Relaxed structures from a DFT study of BBB adsorbed on Si-terminated NbSi2(10-12)

They can include metastable forms and reference structures, such as a clean host or a free molecule. Learned potentials proposed many of the starting structures, and made any amorphous part.

A slab (B3Nb27Si60), relaxed in rev-vdW-DF2 with the first 45 atoms held:
90
Lattice="14.3393 0 0 -4.658 10.7008 0 0 0 22.5" pbc="T T F"
Si 10.837 1.617 6
Si 6.56 2.243 6.037
Si -0.275 5.184 6
Si 9.787 5.81 6.037
Si 2.952 8.751 6
Si -1.325 9.377 6.037
Si 13.782 0.504 6.487
Si 2.67 4.071 6.487
Si 5.897 7.638 6.487
Nb 8.364 0.541 6.881
Si 4.105 1.081 6.863
Nb 11.592 4.108 6.881
Si 7.332 4.648 6.863
Nb 0.479 7.674 6.881
Si 10.559 8.215 6.863
Nb 0.284 2.986 7.313
Nb 3.511 6.553 7.313
Nb 6.738 10.12 7.313
Nb 1.702 0.082 7.744
Nb 4.929 3.648 7.744
Nb 8.156 7.215 7.744
Si 9.119 3.031 7.763
Si -1.993 6.598 7.763
Si 1.234 10.165 7.763
Si 12.238 1.901 8.138
Si 1.126 5.468 8.138
Si 4.353 9.035 8.138
Si 6.803 2.023 8.588
Si 2.526 2.649 8.626
Si 10.03 5.59 8.588
Si 5.753 6.216 8.626
Si -1.082 9.157 8.588
Si 8.981 9.783 8.626
Si 9.748 0.911 9.076
Si -1.364 4.478 9.076
Si 1.863 8.045 9.076
Nb 4.331 0.947 9.47
Si 0.071 1.487 9.451
Nb 7.558 4.514 9.47
Si 3.298 5.054 9.451
Nb 10.785 8.081 9.47
Si 6.525 8.621 9.451
Nb 10.589 3.393 9.901
Nb -0.523 6.96 9.901
Nb 2.704 10.526 9.901
Nb 11.994 0.485 10.309
Si 5.073 3.444 10.316
Nb 0.894 4.061 10.333
Si 8.337 7.008 10.327
Si -2.813 10.554 10.326
Nb 4.126 7.614 10.373
Si 8.26 2.283 10.7
Si 11.44 5.878 10.718
Si 0.338 9.421 10.709
Si 2.753 2.424 11.123
Si 6.039 6.014 11.135
Si 12.832 3.042 11.162
Si 1.727 6.645 11.209
Si 4.933 10.195 11.214
Si 9.185 9.573 11.272
Si 5.781 1.29 11.504
Si 8.933 4.899 11.737
Si -2.197 8.478 11.727
Nb 6.764 8.511 12.018
Nb 0.315 1.378 12.057
Nb 3.527 4.889 12.117
Si 10.458 1.859 12.211
Si -0.692 5.522 12.197
Si 2.508 9.065 12.177
Nb 3.365 0.25 12.417
Nb 6.624 3.716 12.385
Nb 9.805 7.341 12.436
Si 12.284 0.241 12.944
Nb 7.911 0.89 12.889
Nb 11.193 4.458 12.866
Nb 0.07 8.06 12.874
Si 1.067 3.866 13.006
Si 4.594 7.156 13.074
Si -3.694 9.755 13.246
Si 7.212 6.225 13.278
B 5.276 1.911 13.392
Si 3.111 2.548 13.537
Si 12.926 2.707 13.569
Si 8.994 3.249 13.615
B 5.368 5.191 13.606
Si 1.619 6.192 13.628
Si -2.197 6.887 13.632
Si 4.733 9.532 13.592
B 4.808 3.602 13.72
Si 0.952 10.497 13.718

A slab (B3Nb27Si60), relaxed in rev-vdW-DF2 with the first 45 atoms held:
90
Lattice="14.3393 0 0 -4.658 10.7008 0 0 0 22.5" pbc="T T F"
Si 10.837 1.617 6
Si 6.56 2.243 6.037
Si -0.275 5.184 6
Si 9.787 5.81 6.037
Si 2.952 8.751 6
Si -1.325 9.377 6.037
Si 13.782 0.504 6.487
Si 2.67 4.071 6.487
Si 5.897 7.638 6.487
Nb 8.364 0.541 6.881
Si 4.105 1.081 6.863
Nb 11.592 4.108 6.881
Si 7.332 4.648 6.863
Nb 0.479 7.674 6.881
Si 10.559 8.215 6.863
Nb 0.284 2.986 7.313
Nb 3.511 6.553 7.313
Nb 6.738 10.12 7.313
Nb 1.702 0.082 7.744
Nb 4.929 3.648 7.744
Nb 8.156 7.215 7.744
Si 9.119 3.031 7.763
Si -1.993 6.598 7.763
Si 1.234 10.165 7.763
Si 12.238 1.901 8.138
Si 1.126 5.468 8.138
Si 4.353 9.035 8.138
Si 6.803 2.023 8.588
Si 2.526 2.649 8.626
Si 10.03 5.59 8.588
Si 5.753 6.216 8.626
Si -1.082 9.157 8.588
Si 8.981 9.783 8.626
Si 9.748 0.911 9.076
Si -1.364 4.478 9.076
Si 1.863 8.045 9.076
Nb 4.331 0.947 9.47
Si 0.071 1.487 9.451
Nb 7.558 4.514 9.47
Si 3.298 5.054 9.451
Nb 10.785 8.081 9.47
Si 6.525 8.621 9.451
Nb 10.589 3.393 9.901
Nb -0.523 6.96 9.901
Nb 2.704 10.526 9.901
Si 5.082 3.424 10.316
Nb 0.89 4.054 10.308
Si 8.321 6.992 10.322
Nb 4.119 7.626 10.337
Si -2.776 10.567 10.319
Nb 12.013 0.507 10.359
Si 8.22 2.309 10.726
Si 11.442 5.877 10.732
Si 0.329 9.435 10.722
Si 9.25 9.601 11.144
Si 2.727 2.424 11.25
Si 12.824 3.081 11.192
Si 5.974 6.011 11.23
Si 1.723 6.629 11.165
Si 4.942 10.187 11.224
Si 5.698 1.32 11.731
Si 8.93 4.904 11.712
Si -2.249 8.456 11.762
Nb 6.806 8.544 11.929
Nb 0.309 1.413 12.009
Nb 3.53 4.932 12.036
Si 10.43 1.937 12.157
Si -0.668 5.47 12.212
Si 2.612 9.007 12.265
Nb 3.338 0.196 12.44
Nb 6.554 3.768 12.412
Nb 9.662 7.386 12.516
Nb 7.989 0.875 12.867
Si 1.134 3.814 12.944
Nb 11.179 4.433 12.87
Nb 0.045 8.008 12.859
Si 4.394 7.322 13.029
Si 12.335 0.175 13.14
Si 4.159 2.625 13.223
Si -3.829 9.853 13.246
Si 7.321 6.063 13.399
Si 12.773 2.557 13.59
Si 8.893 3.279 13.614
Si 1.731 6.188 13.562
Si -2.222 6.823 13.612
Si 1.039 10.407 13.584
B 8.634 9.109 13.762
Si 5.287 10.012 13.76
B 5.955 8.075 14.039
B 7.648 7.866 14.133

A slab (B3Nb27Si60), relaxed in rev-vdW-DF2 with the first 45 atoms held:
90
Lattice="14.3393 0 0 -4.658 10.7008 0 0 0 22.5" pbc="T T F"
Si 10.837 1.617 6
Si 6.56 2.243 6.037
Si -0.275 5.184 6
Si 9.787 5.81 6.037
Si 2.952 8.751 6
Si -1.325 9.377 6.037
Si 13.782 0.504 6.487
Si 2.67 4.071 6.487
Si 5.897 7.638 6.487
Nb 8.364 0.541 6.881
Si 4.105 1.081 6.863
Nb 11.592 4.108 6.881
Si 7.332 4.648 6.863
Nb 0.479 7.674 6.881
Si 10.559 8.215 6.863
Nb 0.284 2.986 7.313
Nb 3.511 6.553 7.313
Nb 6.738 10.12 7.313
Nb 1.702 0.082 7.744
Nb 4.929 3.648 7.744
Nb 8.156 7.215 7.744
Si 9.119 3.031 7.763
Si -1.993 6.598 7.763
Si 1.234 10.165 7.763
Si 12.238 1.901 8.138
Si 1.126 5.468 8.138
Si 4.353 9.035 8.138
Si 6.803 2.023 8.588
Si 2.526 2.649 8.626
Si 10.03 5.59 8.588
Si 5.753 6.216 8.626
Si -1.082 9.157 8.588
Si 8.981 9.783 8.626
Si 9.748 0.911 9.076
Si -1.364 4.478 9.076
Si 1.863 8.045 9.076
Nb 4.331 0.947 9.47
Si 0.071 1.487 9.451
Nb 7.558 4.514 9.47
Si 3.298 5.054 9.451
Nb 10.785 8.081 9.47
Si 6.525 8.621 9.451
Nb 10.589 3.393 9.901
Nb -0.523 6.96 9.901
Nb 2.704 10.526 9.901
Nb 12.003 0.49 10.335
Si 5.081 3.429 10.324
Nb 0.897 4.064 10.308
Si 8.267 6.978 10.278
Nb 4.108 7.623 10.305
Si -2.778 10.599 10.351
Si 8.232 2.305 10.708
Si 11.436 5.849 10.714
Si 0.367 9.424 10.71
Si 9.224 9.58 11.1
Si 12.848 3.052 11.204
Si 1.72 6.616 11.168
Si 4.964 10.179 11.165
Si 2.722 2.434 11.262
Si 5.94 6.002 11.261
Si -2.114 8.421 11.542
Si 5.749 1.33 11.698
Si 8.939 4.879 11.713
Nb 0.302 1.324 12.085
Nb 3.531 4.955 12.052
Nb 6.804 8.498 12.055
Si 10.44 1.928 12.182
Si -0.659 5.467 12.225
Si 2.59 9.015 12.206
Nb 9.73 7.338 12.348
Nb 3.453 0.188 12.425
Nb 6.593 3.766 12.396
Nb 8.005 0.892 12.864
Si 1.131 3.798 12.936
Nb 11.207 4.446 12.868
Si 4.414 7.409 12.941
Nb 0.023 8.087 12.912
Si 12.348 0.157 13.008
B 9.428 9.647 13.147
Si 4.233 2.653 13.192
Si 7.411 6.155 13.221
Si 12.727 2.518 13.616
Si 8.934 3.305 13.632
Si 1.664 6.188 13.583
Si 5.055 9.827 13.576
Si 1.143 10.444 13.614
Si -2.4 7.022 13.708
B -1.997 9.093 13.671
B -3.663 8.759 13.83
Si 1.438 0.034 14.108
